Relaxed structures from a DFT study of anatase TiO2 with 2 In for Ti and 1 O vacancy in 12 formula units; lowest arrangement found, stress-free

They can include metastable forms, forms that only their symmetry keeps from distorting, and reference structures, such as a clean host or a free molecule. Many lattices were held, and may come from another functional. Learned potentials proposed many of the starting structures, and made any amorphous part.

A crystal, started in the anatase structure (In2Ti10O23), loosely relaxed in PBEsol with the lattice free:
{"group": "Cm", "cell": {"a": 10.66, "b": 11.308, "c": 7.549, "beta": 110.45}, "sites": [["In", "2a", 0.0015, 0, 0.0094], ["In", "2a", 0.2561, 0, 0.8639], ["O", "2a", 0.0473, 0, 0.7446], ["O", "2a", 0.0876, 0, 0.3607], ["O", "2a", 0.2151, 0, 0.1132], ["O", "2a", 0.2808, 0.5, 0.8938], ["O", "2a", 0.2815, 0.5, 0.3805], ["O", "2a", 0.4583, 0, 0.4846], ["O", "2a", 0.4721, 0, 0.9836], ["O", "4b", 0.0434, 0.3335, 0.2751], ["O", "4b", 0.0476, 0.3235, 0.7724], ["O", "4b", 0.1995, 0.3386, 0.5975], ["O", "4b", 0.2018, 0.3189, 0.1018], ["O", "4b", 0.2959, 0.1635, 0.4217], ["O", "4b", 0.3035, 0.1734, 0.8647], ["O", "4b", 0.4417, 0.3311, 0.4636], ["O", "4b", 0.4475, 0.3282, 0.997], ["Ti", "2a", 0.2633, 0, 0.3612], ["Ti", "2a", 0.4706, 0.5, 0.4905], ["Ti", "4b", 0.0001, 0.3313, 0.5034], ["Ti", "4b", 0.0043, 0.3311, 0.0028], ["Ti", "4b", 0.2426, 0.3275, 0.3724], ["Ti", "4b", 0.2463, 0.3325, 0.8707]]}

A crystal, started in the anatase structure (2 In, 23 O and 10 Ti atoms), loosely relaxed in PBEsol with the lattice free:
35
Lattice="7.535 0.0195 0.0012 1.8992 5.8287 4.9374 1.8698 -5.8701 4.9985" pbc="T T T"
Ti 3.815 0.037 0.111
O 7.597 -0.061 2.079
O 3.758 0.068 2.064
Ti 3.774 2.035 2.337
Ti 3.794 -1.89 2.443
Ti 7.517 -1.992 2.502
Ti 7.552 1.66 2.537
O 5.747 2.062 2.773
O 1.815 2.323 2.785
O 1.878 -1.872 2.91
O 5.694 -1.868 2.876
O 7.549 -2.182 4.409
O 3.786 -2.042 4.447
O 3.621 1.824 4.361
O 7.738 1.617 4.474
Ti 1.903 2.315 4.737
Ti 1.935 -2.151 4.851
Ti 5.656 -1.964 4.94
In 5.65 1.94 4.936
Ti 1.929 -5.78 5.008
O 5.669 -0.169 5.284
O 9.357 4.032 5.329
O 5.588 -3.896 5.435
O 5.772 4.026 5.409
O 9.477 -3.83 5.613
O 9.418 -0.89 6.149
O 9.463 1.984 6.776
O 5.746 -2.037 6.93
O 5.655 2.106 7.037
In 5.704 0.022 7.429
Ti 9.421 0.295 7.572
O 3.702 0.019 8.034
O 7.671 0.017 8.051
O 9.463 0.203 9.603
O 5.656 0.011 9.665

A crystal, started in the anatase structure (2 In, 23 O and 10 Ti atoms), relaxed in PBEsol with the lattice free:
35
Lattice="7.5228 -0.0185 -0.0059 1.8628 5.8359 5.0416 1.891 -5.7688 4.9496" pbc="T T T"
O 7.458 0.017 2.017
O 3.821 0.073 2.024
Ti 3.765 -1.896 2.383
Ti 3.762 2.012 2.441
Ti 7.476 -1.864 2.586
Ti 7.503 1.746 2.576
O 5.63 -1.91 2.885
O 1.89 -1.754 2.91
O 1.877 1.903 2.877
O 5.655 2.065 2.923
O 3.774 -1.787 4.441
O 3.843 2.018 4.444
O 7.514 -1.762 4.476
O 7.448 1.966 4.519
O 7.602 -5.462 4.708
Ti 1.929 -1.706 4.867
Ti 5.602 -1.744 4.967
Ti 5.62 2.093 4.997
Ti 5.622 -5.6 5.086
In 1.907 1.853 5.079
Ti 9.393 5.591 5.086
O 5.62 0.085 5.331
O 5.618 -3.762 5.353
O 5.657 3.982 5.483
O 9.36 3.897 5.59
O 9.42 -3.189 5.892
O 9.415 -0.192 5.87
O 5.639 -1.946 6.895
O 5.546 2.102 6.991
O 9.488 2.069 7.308
In 5.636 0.065 7.517
Ti 9.405 0.351 7.809
O 3.61 -0.298 8.105
O 7.648 -0.089 8.143
O 5.574 0.227 9.728

A crystal, started in the anatase structure (2 In, 23 O and 10 Ti atoms), relaxed in r2SCAN+rVV10 with the lattice free:
35
Lattice="7.5362 -0.0195 -0.0065 1.8649 5.7987 5.0169 1.8948 -5.7552 4.9516" pbc="T T T"
O 7.461 0.018 2.047
O 3.833 0.079 2.034
Ti 3.776 -1.88 2.39
Ti 3.771 2.016 2.435
Ti 7.487 -1.867 2.581
Ti 7.521 1.751 2.564
O 5.642 -1.917 2.878
O 1.89 -1.741 2.907
O 1.873 1.934 2.859
O 5.676 2.107 2.908
O 3.781 -1.805 4.441
O 3.847 1.986 4.433
O 7.525 -1.784 4.476
O 7.466 1.926 4.518
O 7.607 -5.456 4.714
Ti 1.929 -1.749 4.853
Ti 5.612 -1.767 4.961
Ti 5.631 2.053 4.974
Ti 5.633 -5.607 5.083
In 1.912 1.832 5.062
Ti 9.409 5.59 5.076
O 5.627 0.077 5.31
O 5.632 -3.756 5.354
O 5.669 3.96 5.459
O 9.379 3.885 5.566
O 9.436 -3.289 5.809
O 9.433 -0.232 5.857
O 5.645 -1.934 6.892
O 5.541 2.084 6.975
O 9.513 2.033 7.274
In 5.64 0.064 7.505
Ti 9.42 0.316 7.784
O 3.619 -0.306 8.095
O 7.655 -0.102 8.114
O 5.587 0.21 9.715

A crystal, started in the anatase structure (2 In, 23 O and 10 Ti atoms), relaxed in LDA with the lattice free:
35
Lattice="7.4729 -0.0172 -0.0084 1.8495 5.7282 4.9838 1.876 -5.6883 4.9235" pbc="T T T"
Ti 3.711 0.129 0.125
O 3.797 0.078 2.025
O 7.394 0.021 2.056
Ti 3.742 -1.845 2.385
Ti 3.737 1.997 2.414
Ti 7.455 1.744 2.54
Ti 7.423 -1.84 2.559
O 1.852 1.935 2.833
O 5.591 -1.882 2.869
O 1.871 -1.72 2.895
O 5.628 2.099 2.89
O 3.745 -1.796 4.412
O 3.812 1.939 4.394
O 7.462 -1.783 4.453
O 7.406 1.914 4.482
O 7.529 -5.396 4.683
Ti 1.906 -1.759 4.817
Ti 5.57 -1.763 4.925
Ti 5.584 2.019 4.942
In 1.895 1.815 5.031
Ti 9.332 5.578 5.061
O 5.59 -3.703 5.328
O 5.59 0.079 5.277
O 5.613 3.913 5.424
O 9.312 3.865 5.538
O 9.354 -3.331 5.718
O 9.354 -0.257 5.832
O 5.588 -1.903 6.849
O 5.498 2.064 6.924
O 9.419 2.009 7.214
In 5.592 0.069 7.462
Ti 9.339 0.304 7.728
O 3.596 -0.277 8.066
O 7.587 -0.119 8.069
O 5.547 0.22 9.659
